Relaxed point defects in CuIn2Mg4AgAlLiS10 (P21)

Each is one defect in a periodic cell, named by the atoms that it adds and removes. Nearby atoms may have rearranged, and its site needn't be the most stable one. Unless it was free, the lattice is the bulk crystal's, which may come from another functional.

Ag in place of one S atom (Ag5Al4Cu4In8Li4Mg16S39, charge -2, atomic moments summing to 0.6 μB), relaxed in r2SCAN:
80
Lattice="8.0104 -6.4714 0.0352 8.0104 6.4714 0.0352 -1.9286 0 17.0889" pbc="T T T"
In 6.19 -3.154 1.021
S 6.091 -0.662 1.033
S 1.811 -0.826 1.185
Cu 9.859 3.335 1.17
Cu 10.144 -3.192 1.293
S 10.006 -0.856 1.27
S 13.724 -0.099 1.279
In 5.819 3.307 1.448
S 4.003 -3.401 2.088
S 8.163 -3.939 2.281
Mg 3.998 -0.434 2.317
Mg -0.129 0.106 2.332
S 3.757 2.06 2.329
S 8.074 2.446 2.279
Mg 7.985 0.016 2.412
Mg 11.514 0.702 2.42
Ag 13.274 -1.271 3.548
Mg 4.12 -3.403 4.57
Mg 7.958 -3.294 4.614
S 10.39 1.413 4.558
Mg 4.11 2.948 4.588
S 7.883 5.462 4.624
S 7.769 -0.915 4.666
Mg 8.314 2.832 4.745
S 4.095 -0.943 4.758
Ag 11.471 -0.701 5.491
S 6.074 -4.381 5.699
S 9.999 -3.973 5.741
Al 5.982 -0.149 5.736
S 6.099 2.108 5.728
Al 14.068 -0.201 5.813
Ag 1.931 -0.048 5.813
In 9.619 3.167 7.56
S 10.128 -0.802 7.81
S 6.078 -0.882 7.886
S 6.162 5.619 7.947
Li 6.019 -3.34 7.977
Li 6.169 3.124 8.012
In 10.054 -3.264 8.11
S 1.948 -0.757 8.23
S 11.901 2.491 8.878
In 12.095 0.078 9.03
In 4.07 -0.044 9.078
Li 8.071 -0.021 9.102
S 4.131 2.448 9.091
Li 0.012 0.023 9.27
S 8.027 -3.983 9.36
S 7.924 2.36 9.507
Ag 4.016 -3.251 11.257
S 8.102 -0.945 11.444
S 12.082 -0.624 11.43
Al 8.093 -3.208 11.483
S 0.033 -0.951 11.52
S 4.123 -0.676 11.49
Al 8.041 3.24 11.523
Ag 4.083 3.284 11.509
S 6.225 -3.989 12.492
Mg 2.035 0.006 12.55
Mg 14.091 0.017 12.649
Mg 6.157 0.07 12.56
Mg 10.036 0.062 12.563
S 1.884 2.475 12.574
S 9.9 2.51 12.613
S 6.219 2.513 12.687
Mg 6.125 -3.124 14.78
Mg 10.065 -3.172 14.932
S 2.127 -0.655 14.923
S 5.971 -0.677 14.887
S 10.139 -0.71 14.903
Mg 10.039 3.352 14.903
Mg 6.05 3.31 15.004
S 5.924 5.779 14.961
S 4.106 -4.007 15.789
In 0.014 0.131 16.016
Cu 11.993 0.13 16.03
Cu 4.065 0.2 15.977
S 8.043 -3.857 16.116
In 8.05 0.042 16.055
S 4.02 2.514 16.08
S 8.084 2.53 16.111

Ag in place of one Mg atom (Ag5Al4Cu4In8Li4Mg15S40, charge -1), relaxed in r2SCAN:
80
Lattice="8.0104 -6.4714 0.0352 8.0104 6.4714 0.0352 -1.9286 0 17.0889" pbc="T T T"
S 6.003 -0.741 1.031
In 5.997 -3.222 1.142
S 14.009 -0.748 1.06
In 5.963 3.227 1.131
Cu 10.014 -3.198 1.204
S 2.003 -0.886 1.223
S 10.012 -0.879 1.249
Cu 10.006 3.272 1.231
S 8.08 -4.021 2.235
Mg -0.052 -0.009 2.25
S 3.898 2.43 2.165
S 8.068 2.459 2.243
Mg 4.037 0.016 2.297
Mg 7.969 0.004 2.289
Mg 12.05 0.002 2.326
S 11.922 2.468 2.285
Mg 4.052 -3.282 4.603
Mg 7.977 -3.281 4.58
S 4.207 -0.831 4.593
S 7.841 -0.833 4.583
S 12.18 -0.683 4.628
Ag 4.141 3.237 4.592
Mg 7.901 3.196 4.581
S 7.817 5.659 4.591
Ag 1.998 -0.011 5.609
S 6.023 -4.198 5.711
S 9.949 -3.96 5.744
Al 6.031 -0.033 5.687
Ag 9.992 0.022 5.652
Al 14.001 0.011 5.691
S 9.967 2.576 5.724
S 6.104 2.18 5.795
S 6.084 -0.851 7.825
S 14.105 -0.795 7.834
Li 6.115 -3.29 7.967
Li 6.098 3.21 7.952
In 9.995 -3.26 8.054
S 1.975 -0.775 8.078
S 9.974 -0.78 8.107
In 9.998 3.229 8.094
In 4.098 0.005 9.019
In 12.097 -0.02 9.045
S 4.096 -4.018 9.052
S 4.094 2.47 9.068
Li -0.027 -0.018 9.156
Li 7.976 -0.032 9.188
S 8.015 -4.044 9.369
S 8.012 2.431 9.362
S 0.083 -0.985 11.421
S 4.126 -0.679 11.414
S 12.139 -0.68 11.445
Ag 4.08 -3.23 11.491
Al 8.092 -3.247 11.477
S 8.089 -0.983 11.458
Ag 4.083 3.237 11.509
Al 8.096 3.223 11.479
Mg 2.052 -0.022 12.513
Mg 10.063 -0.027 12.542
S 1.893 2.434 12.545
S 6.263 -4.039 12.555
Mg 6.149 -0.023 12.582
Mg 14.162 -0.023 12.614
S 6.274 2.432 12.565
S 9.908 2.432 12.58
Mg 6.108 -3.231 14.867
Mg 10.064 -3.225 14.888
S 2.16 -0.769 14.853
S 6.014 -0.775 14.901
S 10.171 -0.766 14.883
Mg 6.123 3.247 14.877
Mg 10.061 3.247 14.889
S 6.02 5.702 14.901
S 4.073 -4.115 15.899
Cu 4.075 0.039 15.925
S 4.085 2.357 15.87
In 0.089 0.021 16.009
In 8.096 0.016 16.034
Cu 12.086 0.034 15.958
S 8.077 -3.969 16.09
S 8.09 2.502 16.115

Ag in place of one Al atom (Ag5Al3Cu4In8Li4Mg16S40, charge -2), loosely relaxed in r2SCAN:
80
Lattice="8.0104 -6.4714 0.0352 8.0104 6.4714 0.0352 -1.9286 0 17.0889" pbc="T T T"
S 5.995 -0.725 1.005
S 14.01 -0.758 1.053
In 5.992 -3.202 1.163
Cu 10.012 -3.201 1.223
S 1.987 -0.888 1.167
S 10.024 -0.886 1.19
In 5.992 3.224 1.177
Cu 10.011 3.269 1.219
S 8.078 -4.049 2.207
Mg -0.041 -0.017 2.239
S 11.917 2.423 2.25
Mg 4.011 -0.022 2.302
Mg 7.985 -0.019 2.292
Mg 12.033 -0.017 2.297
S 3.898 2.462 2.265
S 8.09 2.462 2.251
S 8.006 -0.912 4.448
S 4.04 -0.924 4.456
Mg 4.005 -3.272 4.584
Mg 7.968 -3.26 4.559
S 12.202 -0.776 4.593
Mg 4.057 3.228 4.646
Mg 7.917 3.237 4.611
S 7.844 5.703 4.573
Ag 2.043 -0.044 5.601
Ag 9.997 -0.044 5.621
S 6.001 -4.234 5.674
Ag 6.026 0.047 5.734
Al 14.024 -0.018 5.681
S 9.955 2.505 5.748
S 9.976 -3.967 5.751
S 6.002 2.555 5.765
S 14.108 -0.748 7.851
Li 6.102 -3.29 7.973
Li 6.092 3.259 7.968
In 10.027 -3.265 8.1
S 6.157 -0.942 8.089
S 1.988 -0.759 8.099
S 9.981 -0.791 8.109
In 9.996 3.255 8.08
In 4.175 -0.063 9.026
In 12.085 -0.003 9.038
S 4.079 -4.018 9.071
S 4.107 2.44 9.087
Li -0.009 -0.032 9.164
Li 7.981 -0.031 9.233
S 8.041 -4.071 9.384
S 8.018 2.445 9.372
S 0.068 -0.986 11.437
S 12.134 -0.686 11.443
Ag 4.082 -3.202 11.492
Al 8.095 -3.245 11.477
S 8.106 -0.987 11.504
S 4.082 -0.665 11.481
Ag 4.077 3.228 11.501
Al 8.096 3.223 11.479
Mg 2.025 -0.006 12.523
Mg 10.076 -0.018 12.544
S 6.264 -4.036 12.562
Mg 6.131 -0.026 12.563
Mg 14.145 -0.015 12.599
S 1.888 2.445 12.566
S 6.271 2.432 12.57
S 9.908 2.435 12.588
Mg 6.11 -3.22 14.871
Mg 10.063 -3.213 14.898
S 2.149 -0.76 14.85
S 6.011 -0.767 14.887
S 10.19 -0.759 14.877
Mg 6.108 3.245 14.875
Mg 10.062 3.258 14.888
S 6 5.702 14.88
S 4.074 -4.098 15.901
Cu 4.072 0.043 15.911
S 4.072 2.366 15.907
In 0.069 0.023 15.979
In 8.101 0.022 16.001
Cu 12.091 0.053 15.965
S 8.081 -3.964 16.1
S 8.084 2.507 16.097

Ag in place of one Al atom (Ag5Al3Cu4In8Li4Mg16S40, charge -1, atomic moments summing to 0.8 μB), relaxed in r2SCAN:
80
Lattice="8.0104 -6.4714 0.0352 8.0104 6.4714 0.0352 -1.9286 0 17.0889" pbc="T T T"
S 5.998 -0.735 0.994
In 5.993 -3.215 1.14
S 14.009 -0.754 1.06
Cu 10.015 -3.204 1.216
S 1.991 -0.895 1.179
S 10.019 -0.888 1.211
In 5.993 3.23 1.156
Cu 10.006 3.259 1.217
S 8.08 -4.045 2.206
Mg -0.04 -0.016 2.231
Mg 4.022 0.002 2.241
Mg 7.97 -0.012 2.259
Mg 12.033 -0.005 2.292
S 11.919 2.439 2.26
S 3.902 2.469 2.262
S 8.082 2.458 2.256
S 4.123 -0.899 4.448
S 7.93 -0.936 4.459
Mg 4.031 -3.301 4.588
Mg 7.959 -3.327 4.557
S 12.172 -0.757 4.603
Mg 4.048 3.249 4.625
Mg 7.91 3.24 4.6
S 7.859 5.708 4.581
Ag 2.085 -0.041 5.589
Ag 9.94 -0.022 5.617
S 6.003 -4.238 5.698
S 9.983 -3.96 5.746
Ag 6.031 0.024 5.721
Al 14.018 -0.024 5.7
S 9.958 2.533 5.738
S 5.984 2.53 5.757
S 14.107 -0.76 7.854
Li 6.111 -3.285 7.991
Li 6.094 3.257 7.977
In 10.022 -3.26 8.119
S 6.159 -0.92 8.075
S 2.011 -0.755 8.079
S 9.976 -0.783 8.098
In 10 3.254 8.105
S 4.086 -4.015 9.069
In 4.172 -0.042 9.063
In 12.087 -0.003 9.052
S 4.11 2.45 9.087
Li 0.002 -0.034 9.161
Li 7.992 -0.024 9.253
S 8.039 -4.069 9.384
S 8.017 2.446 9.368
S 0.07 -0.983 11.431
S 12.129 -0.687 11.445
Ag 4.081 -3.216 11.499
Al 8.094 -3.244 11.485
S 8.104 -0.987 11.507
S 4.087 -0.675 11.483
Ag 4.078 3.23 11.51
Al 8.096 3.227 11.482
Mg 2.024 -0.007 12.524
S 6.263 -4.038 12.562
Mg 6.135 -0.024 12.571
Mg 10.073 -0.017 12.552
Mg 14.147 -0.017 12.599
S 1.89 2.443 12.563
S 6.271 2.432 12.565
S 9.905 2.435 12.586
Mg 6.112 -3.223 14.867
Mg 10.06 -3.215 14.892
S 2.148 -0.762 14.855
S 6.012 -0.77 14.895
S 10.183 -0.761 14.891
Mg 6.11 3.243 14.87
Mg 10.058 3.255 14.883
S 6.001 5.7 14.888
S 4.072 -4.106 15.895
Cu 4.071 0.045 15.902
S 4.072 2.364 15.904
In 0.07 0.024 15.975
In 8.095 0.023 16.006
Cu 12.09 0.044 15.964
S 8.081 -3.966 16.104
S 8.082 2.505 16.102

Ag in place of one In atom (Ag5Al4Cu4In7Li4Mg16S40, charge -2), loosely relaxed in r2SCAN:
80
Lattice="8.0104 -6.4714 0.0352 8.0104 6.4714 0.0352 -1.9286 0 17.0889" pbc="T T T"
S 5.99 -0.719 1.032
S 14.024 -0.72 1.061
In 5.997 3.263 1.145
In 5.984 -3.206 1.152
S 2.008 -0.86 1.214
S 10.019 -0.863 1.24
Cu 10.022 3.291 1.232
Cu 10.026 -3.189 1.254
S 8.068 -3.997 2.235
S 8.086 2.464 2.241
Mg -0.035 0.02 2.268
Mg 4.03 0.026 2.305
Mg 7.968 0.003 2.289
Mg 12.051 0.005 2.322
S 3.933 2.48 2.27
S 11.92 2.466 2.305
Mg 4.046 -3.276 4.637
Mg 8.009 -3.277 4.607
S 4.205 -0.832 4.574
S 7.836 -0.808 4.569
S 12.221 -0.814 4.596
Mg 7.956 3.197 4.591
S 7.835 5.642 4.58
Mg 3.993 3.193 4.669
Ag 2.011 0.054 5.621
S 6.019 -4.243 5.675
S 9.977 -3.936 5.682
Al 6.022 -0.035 5.684
Ag 10.036 -0.033 5.687
Al 14.028 -0.031 5.716
S 6.021 2.225 5.675
S 9.979 2.546 5.731
S 6.079 -0.842 7.785
S 14.097 -0.835 7.819
Li 6.207 -3.3 7.99
Li 6.094 3.166 7.98
S 1.99 -0.818 8.061
S 9.95 -0.695 8.095
In 10.046 3.194 8.142
Ag 9.879 -3.246 8.184
S 4.157 -4.021 9.046
In 12.041 -0.041 9.011
In 4.091 0.088 9.005
S 4.146 2.464 9.038
Li -0.018 -0.018 9.148
Li 8 -0.054 9.183
S 8.025 2.427 9.37
S 7.884 -4.142 9.456
S 0.083 -1.01 11.447
S 4.113 -0.713 11.406
S 12.146 -0.696 11.443
Ag 4.069 3.198 11.426
Ag 4.11 -3.264 11.48
Al 8.047 -3.293 11.451
S 8.068 -1.007 11.477
Al 8.09 3.205 11.481
Mg 10.062 -0.056 12.497
Mg 2.058 -0.001 12.471
Mg 6.127 -0.036 12.553
Mg 14.153 -0.002 12.578
S 1.881 2.439 12.562
S 6.27 2.418 12.58
S 9.913 2.409 12.575
S 6.246 -4.036 12.654
S 2.167 -0.758 14.84
Mg 6.123 -3.213 14.915
Mg 10.059 -3.217 14.868
S 6.011 -0.755 14.913
S 10.18 -0.754 14.881
Mg 6.125 3.249 14.861
Mg 10.066 3.253 14.854
S 6.02 5.707 14.896
S 4.066 -4.096 15.918
Cu 4.069 0.054 15.922
S 4.08 2.378 15.906
In 0.092 0.028 15.976
In 8.104 0.033 16.008
Cu 12.095 0.051 15.95
S 8.104 -3.959 16.144
S 8.099 2.521 16.118

Ag in place of one In atom (Ag5Al4Cu4In7Li4Mg16S40, charge -1, atomic moments summing to 0.7 μB), loosely relaxed in r2SCAN:
80
Lattice="8.0104 -6.4714 0.0352 8.0104 6.4714 0.0352 -1.9286 0 17.0889" pbc="T T T"
S 6.001 -0.726 1.033
S 14.021 -0.728 1.063
In 5.996 3.256 1.146
In 5.997 -3.212 1.166
S 2.012 -0.87 1.209
S 10.022 -0.873 1.24
Cu 10.023 3.28 1.224
Cu 10.027 -3.197 1.252
S 8.09 2.451 2.237
S 8.083 -4.002 2.266
Mg -0.031 0.014 2.252
Mg 4.034 0.018 2.291
Mg 7.976 -0.01 2.292
Mg 12.05 -0.005 2.321
S 3.93 2.473 2.281
S 11.921 2.456 2.302
Mg 4.046 -3.291 4.627
Mg 8.022 -3.299 4.641
S 4.217 -0.844 4.567
S 7.858 -0.828 4.591
S 12.207 -0.821 4.616
Mg 7.967 3.182 4.577
S 7.826 5.628 4.57
Mg 4.014 3.184 4.669
Ag 2.005 -0.019 5.577
S 6.019 -4.247 5.686
Al 6.03 -0.043 5.675
Al 14.028 -0.035 5.713
S 6.033 2.218 5.677
S 9.981 2.51 5.747
S 10.01 -4.007 5.754
Ag 10.03 -0.062 5.76
S 6.084 -0.82 7.793
S 14.109 -0.819 7.827
Li 6.141 3.196 7.941
Li 6.142 -3.275 7.969
S 1.971 -0.795 8.043
In 10.029 3.215 8.138
Ag 9.927 -3.302 8.206
S 9.991 -0.76 8.162
In 12.084 -0.005 9.039
In 4.077 0.06 8.977
S 4.148 2.5 8.993
S 4.132 -3.998 9.066
Li -0.023 0.019 9.143
Li 8.002 -0.042 9.192
S 7.87 -4.072 9.409
S 8.015 2.428 9.364
Al 8.038 -3.256 11.447
S 0.073 -0.987 11.424
S 4.108 -0.669 11.378
S 12.141 -0.696 11.447
Ag 4.061 3.2 11.398
Ag 4.09 -3.231 11.506
S 8.065 -0.981 11.474
Al 8.078 3.226 11.476
Mg 2.044 0 12.48
Mg 10.058 -0.035 12.509
S 1.872 2.448 12.533
S 6.237 2.438 12.549
S 6.241 -4.024 12.628
Mg 6.125 -0.025 12.56
Mg 14.151 0.001 12.592
S 9.895 2.431 12.576
S 2.17 -0.754 14.838
Mg 6.122 -3.213 14.91
Mg 10.052 -3.216 14.863
S 6.01 -0.754 14.907
S 10.179 -0.753 14.878
Mg 6.111 3.25 14.859
Mg 10.068 3.257 14.87
S 6.018 5.707 14.897
S 4.071 -4.098 15.926
Cu 4.073 0.053 15.926
S 4.069 2.375 15.904
In 0.092 0.026 15.977
In 8.103 0.029 16.013
Cu 12.091 0.049 15.953
S 8.101 -3.961 16.138
S 8.09 2.517 16.107

Cu in place of one S atom (Ag4Al4Cu5In8Li4Mg16S39, charge +1), loosely relaxed in r2SCAN:
80
Lattice="8.0104 -6.4714 0.0352 8.0104 6.4714 0.0352 -1.9286 0 17.0889" pbc="T T T"
In 6.012 -3.25 1.133
S 6.038 -0.765 1.058
S 13.987 -0.763 1.094
In 6 3.224 1.122
Cu 10.022 -3.213 1.226
S 2.006 -0.913 1.221
Cu 10.019 3.232 1.25
S 10.017 -0.904 1.253
Mg -0.04 0.007 2.183
Mg 4.041 0.004 2.21
S 8.109 -4.019 2.296
Mg 8.002 -0.036 2.304
Mg 12.014 -0.027 2.323
S 8.074 2.43 2.278
S 11.941 2.44 2.329
S 3.905 2.452 2.29
Mg 7.893 3.291 4.534
Mg 7.986 -3.38 4.632
Mg 4.103 -3.176 4.571
S 4.266 -0.708 4.563
Mg 4.057 3.09 4.624
S 7.75 5.754 4.569
S 7.971 -0.873 4.683
S 12.053 -0.877 4.696
Ag 1.999 -0.382 5.614
S 5.984 -4.233 5.724
Al 6.089 -0.027 5.731
Ag 10.021 0.584 5.711
S 6.049 2.236 5.732
S 9.974 2.957 5.742
Cu 10.014 -1.936 5.806
Al 13.933 -0.026 5.759
In 9.936 -3.495 7.769
S 6.08 -0.825 7.829
S 14.066 -0.817 7.854
Li 6.099 -3.278 8.001
S 9.965 -0.821 7.972
Li 6.096 3.204 8.003
S 1.962 -0.662 8.117
In 9.986 3.33 8.228
S 4.078 -4.023 9.043
S 4.028 2.494 8.977
In 4.12 0.049 9.09
In 12.028 -0.037 9.056
Li 8.019 -0.065 9.171
Li -0.083 -0.004 9.216
S 8.018 -4.05 9.294
S 8.005 2.421 9.364
Al 8.128 -3.264 11.433
S 0.079 -1.011 11.434
S 8.109 -1 11.421
S 4.133 -0.712 11.425
S 12.121 -0.702 11.425
Ag 4.087 -3.273 11.515
Ag 4.073 3.214 11.462
Al 8.08 3.201 11.509
S 6.296 -4.055 12.525
Mg 2.051 -0.048 12.525
S 1.904 2.407 12.528
S 6.242 2.403 12.549
Mg 6.172 -0.059 12.578
Mg 10.058 -0.048 12.553
Mg 14.149 -0.037 12.606
S 9.902 2.411 12.588
Mg 6.134 -3.264 14.853
Mg 10.053 -3.254 14.876
S 2.178 -0.794 14.869
S 6.019 -0.806 14.903
S 10.178 -0.795 14.894
Mg 6.116 3.211 14.871
Mg 10.064 3.219 14.9
S 6.001 5.672 14.901
S 4.091 -4.146 15.916
Cu 4.094 0.005 15.935
S 4.07 2.322 15.911
In 0.084 -0.02 15.971
In 8.098 -0.004 16.014
Cu 12.083 0.009 15.97
S 8.09 -4.004 16.13
S 8.085 2.479 16.135

Cu in place of one S atom (Ag4Al4Cu5In8Li4Mg16S39, charge +3), loosely relaxed in r2SCAN:
80
Lattice="8.0104 -6.4714 0.0352 8.0104 6.4714 0.0352 -1.9286 0 17.0889" pbc="T T T"
S 6.09 -0.617 0.983
In 6.066 -3.056 1.13
S 2.048 -0.921 1.129
S 10.022 -0.865 1.145
S 13.994 -0.801 1.101
Mg 11.948 0.538 1.131
In 6.012 3.092 1.099
Cu 10.044 -3.172 1.166
Cu 10.069 3.226 1.222
Mg 0.137 0.217 1.955
Mg 4.056 -0.001 2.111
Mg 8.063 0.078 2.238
S 3.891 2.461 2.228
S 8.121 -3.886 2.26
S 8.124 2.526 2.285
S 12.015 2.596 2.344
Cu 14.184 -0.938 3.23
S 7.797 -0.77 4.532
S 4.166 -0.634 4.544
Mg 4.019 -3.158 4.648
Mg 7.969 -3.188 4.578
Mg 3.932 2.194 4.616
Mg 7.945 3.15 4.625
S 7.719 5.683 4.663
Al 6.047 -0.008 5.723
S 6.023 -4.1 5.784
S 9.893 -3.908 5.811
Ag 2.074 0.039 5.817
S 6.017 2.252 5.773
S 9.994 2.651 5.79
Ag 9.489 0.249 5.99
Al 14.524 0.29 6.21
S 6.068 -0.811 7.81
S 14.094 -0.827 8.004
Li 6.13 3.161 8.041
Li 6.132 -3.191 8.092
S 1.902 -0.775 8.144
S 10.028 -0.792 8.127
In 10.012 -3.254 8.23
In 9.985 3.229 8.236
S 4.121 -3.985 9.088
In 4.067 -0.008 9.062
S 4.123 2.451 9.085
Li 7.995 -0.081 9.241
In 12.055 0.05 9.218
S 7.995 -4.073 9.377
Li -0.023 -0.036 9.351
S 7.998 2.368 9.392
S 4.083 -0.749 11.392
Al 8.059 -3.299 11.521
S 0.053 -1.059 11.498
S 8.073 -1.045 11.476
S 12.101 -0.777 11.511
Al 8.072 3.159 11.528
Ag 4.052 -3.278 11.579
Ag 4.074 3.143 11.563
Mg 2.035 -0.063 12.504
Mg 6.105 -0.071 12.511
S 6.229 -4.13 12.554
Mg 10.029 -0.084 12.57
Mg 14.123 -0.099 12.646
S 1.87 2.381 12.552
S 6.255 2.367 12.602
S 9.893 2.358 12.594
Mg 6.066 -3.333 14.839
S 5.865 -0.884 14.805
S 2.153 -0.826 14.837
Mg 10.029 -3.265 14.869
S 10.126 -0.806 14.936
Mg 6.135 3.206 14.887
Mg 10.021 3.198 14.868
S 5.955 5.659 14.956
In 7.901 -0.095 15.847
Cu 4.029 0.037 15.845
In 0.091 0.007 15.884
Cu 12.029 0.064 15.886
S 4.065 2.335 15.869
S 4.015 -4.136 15.992
S 8.05 -3.995 16.106
S 8.094 2.392 16.153

Cu in place of one S atom (Ag4Al4Cu5In8Li4Mg16S39, charge -1), loosely relaxed in r2SCAN:
80
Lattice="8.0104 -6.4714 0.0352 8.0104 6.4714 0.0352 -1.9286 0 17.0889" pbc="T T T"
S 5.997 -0.656 1.064
S 14.053 -0.661 1.073
In 6.044 3.324 1.101
In 5.969 -3.141 1.163
Cu 10.03 -3.103 1.207
S 2.023 -0.82 1.204
S 10.04 -0.789 1.266
Cu 10.034 3.328 1.251
S 8.085 -3.94 2.176
S 3.956 2.531 2.158
Mg 0.002 0.081 2.259
Mg 4.022 0.082 2.313
Mg 7.984 0.103 2.286
Mg 12.081 0.123 2.301
S 8.096 2.568 2.297
S 11.927 2.583 2.385
Mg 8.112 -3.244 4.51
Mg 4.002 3.249 4.483
S 7.771 -0.775 4.556
S 12.357 -0.73 4.555
Mg 8.006 3.383 4.631
Mg 4.036 -3.096 4.708
S 4.021 -0.585 4.684
S 8.081 5.897 4.665
Ag 2.003 1.349 5.342
Ag 10.049 -0.031 5.579
S 6.02 2.324 5.642
S 6.085 -4.124 5.661
Al 5.968 0.059 5.66
Al 14.144 0.079 5.679
S 9.982 2.524 5.753
Cu 10.094 -2.651 6.187
S 6.111 -0.849 7.75
S 6.123 5.608 7.72
S 10.007 -1.207 7.931
Li 6.103 -3.329 7.992
Li 6.023 3.115 7.967
In 9.695 -4.316 8.079
S 2.014 -0.791 8.055
In 9.981 3.219 8.158
In 12.024 -0.213 8.9
S 12.062 2.284 9.019
Li 8.094 -0.214 9.08
In 4.163 -0.085 9.08
S 4.063 2.349 9.136
Li -0.088 -0.205 9.228
S 7.995 2.313 9.359
S 7.664 -4.264 9.631
Ag 4.073 -3.41 11.402
S 8.079 -1.06 11.448
S 4.125 -0.834 11.447
S 12.123 -0.745 11.361
S 0.063 -1.095 11.47
Al 8.067 3.115 11.48
Ag 4.034 3.179 11.534
Al 7.982 -3.325 11.599
Mg 2.05 -0.083 12.492
Mg 10.068 -0.097 12.504
Mg 6.142 -0.098 12.58
Mg 14.121 -0.031 12.561
S 1.846 2.368 12.583
S 6.245 2.354 12.578
S 9.889 2.357 12.586
S 6.167 -4.058 12.738
Mg 10.078 -3.225 14.883
S 2.179 -0.764 14.858
S 6.023 -0.755 14.943
S 10.196 -0.764 14.882
Mg 6.15 3.25 14.85
Mg 10.052 3.252 14.863
S 6.019 5.706 14.882
Mg 6.089 -3.207 14.992
Cu 4.074 0.072 15.939
Cu 12.11 0.065 15.948
S 4.113 2.391 15.884
S 4.03 -4.084 15.951
In 0.09 0.044 15.967
In 8.123 0.049 16.013
S 8.111 -3.943 16.128
S 8.1 2.535 16.144

Cu in place of one S atom (Ag4Al4Cu5In8Li4Mg16S39, charge -3), loosely relaxed in r2SCAN:
80
Lattice="8.0104 -6.4714 0.0352 8.0104 6.4714 0.0352 -1.9286 0 17.0889" pbc="T T T"
S 6.07 -0.811 0.994
S 13.975 -0.803 1.031
In 6.007 -3.297 1.109
In 6.012 3.182 1.077
Cu 10.022 -3.172 1.315
Cu 10.031 3.059 1.292
S 10.02 -0.83 1.479
S 2.015 -1.155 1.753
S 8.081 -4.101 2.197
Mg -0.098 -0.096 2.204
Mg 4.123 -0.1 2.227
S 3.945 2.368 2.171
S 8.014 2.292 2.262
S 12.009 2.294 2.326
Mg 7.939 -0.153 2.433
Mg 12.093 -0.151 2.453
Ag 2.014 0.305 4.131
Mg 7.871 3.109 4.525
Mg 8.268 -3.697 4.623
Mg 4.133 -3.359 4.567
S 4.383 -0.963 4.564
Mg 3.765 2.749 4.602
S 7.664 5.507 4.578
S 7.946 -1.084 4.723
S 12.105 -1.091 4.735
S 6.078 -4.371 5.681
Al 6.119 -0.174 5.725
Al 13.923 -0.167 5.744
Ag 10.031 0.045 5.722
S 5.962 2.093 5.685
S 9.978 2.583 5.657
Cu 1.962 1.497 6.238
S 1.997 -0.4 7.758
S 6.083 -0.781 7.904
S 14.075 -0.768 7.915
Li 6.086 3.234 7.931
In 10.024 3.531 7.949
Li 6.153 -3.259 7.962
In 9.938 -3.207 8.012
S 9.961 -0.683 8.174
S 4.058 -3.854 8.963
In 4.07 0.224 9.012
Li 0.011 0.13 9.129
In 12.059 0.12 9.075
Li 7.991 0.09 9.226
S 4.165 2.654 9.173
S 8.092 2.614 9.262
S 7.921 -3.955 9.491
S 4.066 -0.595 11.347
S 0.083 -0.864 11.361
S 12.141 -0.534 11.449
Al 8.106 3.354 11.423
Ag 4.118 -3.157 11.451
S 8.064 -0.912 11.487
Al 8.035 -3.19 11.563
Ag 4.023 3.387 11.618
Mg 6.097 0.092 12.51
Mg 10.042 0.103 12.508
S 6.296 2.528 12.489
S 9.902 2.544 12.517
S 6.213 -3.985 12.64
Mg 2.034 -0.012 12.612
S 1.862 2.477 12.593
Mg 14.169 -0.002 12.71
Mg 10.134 -2.997 14.849
S 2.14 -0.882 14.833
S 5.886 -0.563 14.8
S 10.298 -0.567 14.797
Mg 6.028 -2.99 14.865
Mg 6.199 3.169 14.901
Mg 9.999 3.188 14.927
S 6.047 5.57 14.874
S 4.052 2.362 15.841
S 4.106 -4.114 15.872
Cu 3.93 0.046 15.896
Cu 12.244 0.041 15.922
S 8.085 -3.055 16.087
In 8.095 -0.331 16.053
S 8.096 2.297 16.178
In 0.083 0.365 16.278

Cu in place of one S atom (Ag4Al4Cu5In8Li4Mg16S39, charge +2, atomic moments summing to 0.4 μB), loosely relaxed in r2SCAN:
80
Lattice="8.0104 -6.4714 0.0352 8.0104 6.4714 0.0352 -1.9286 0 17.0889" pbc="T T T"
S 6.05 -0.711 0.974
In 6.029 -3.176 1.097
S 2.042 -0.91 1.146
In 6.01 3.146 1.105
Cu 10.008 -3.219 1.186
S 9.981 -0.904 1.205
S 14 -0.774 1.217
Cu 10.019 3.247 1.201
Mg 11.897 0.226 2.03
Mg 4.06 -0.006 2.122
Mg 0.125 0.103 2.144
Mg 7.982 0.028 2.24
S 3.897 2.455 2.226
S 8.09 -3.963 2.257
S 8.101 2.477 2.261
S 11.943 2.6 2.334
Cu 13.911 -0.819 3.487
S 7.821 -0.801 4.545
S 4.188 -0.608 4.549
Mg 7.946 -3.239 4.571
Mg 4.05 -3.123 4.633
Mg 3.98 2.272 4.62
Mg 7.979 3.201 4.576
S 7.867 5.707 4.578
S 5.994 -4.118 5.74
Al 6.074 -0.006 5.717
S 9.928 -3.862 5.785
Ag 2.053 0.069 5.774
Al 14.09 0.125 5.774
S 6.078 2.256 5.758
S 10.015 2.641 5.758
Ag 9.562 0.23 5.959
S 6.081 -0.824 7.806
S 14.037 -0.805 7.791
Li 6.127 -3.249 8.036
Li 6.113 3.223 8.007
S 1.945 -0.77 8.12
S 9.994 -0.791 8.141
In 9.998 -3.262 8.205
In 10 3.238 8.197
S 4.117 -3.996 9.081
In 4.088 -0.011 9.066
In 12.09 0.021 9.127
S 4.122 2.452 9.063
Li 7.98 -0.054 9.247
Li -0.072 -0.049 9.208
S 7.993 -4.074 9.378
S 7.996 2.405 9.36
S 0.052 -1.026 11.439
S 4.116 -0.732 11.41
Al 8.07 -3.286 11.511
S 8.088 -1.029 11.477
S 12.128 -0.737 11.463
Ag 4.071 3.186 11.534
Al 8.077 3.188 11.5
Ag 4.067 -3.27 11.56
Mg 2.037 -0.056 12.481
S 1.885 2.393 12.543
S 6.247 -4.095 12.571
Mg 6.138 -0.055 12.557
Mg 10.056 -0.069 12.562
Mg 14.137 -0.072 12.642
S 6.254 2.392 12.566
S 9.892 2.382 12.578
S 2.168 -0.804 14.822
Mg 6.101 -3.271 14.86
Mg 10.045 -3.252 14.867
S 5.98 -0.818 14.873
S 10.184 -0.801 14.925
Mg 6.128 3.207 14.865
Mg 10.047 3.211 14.868
S 5.974 5.66 14.951
S 4.059 -4.146 15.928
In 0.095 0.005 15.907
Cu 4.062 0.033 15.854
In 8.054 -0.016 15.941
S 4.071 2.338 15.883
Cu 12.072 0.03 15.972
S 8.077 -3.993 16.105
S 8.087 2.461 16.122
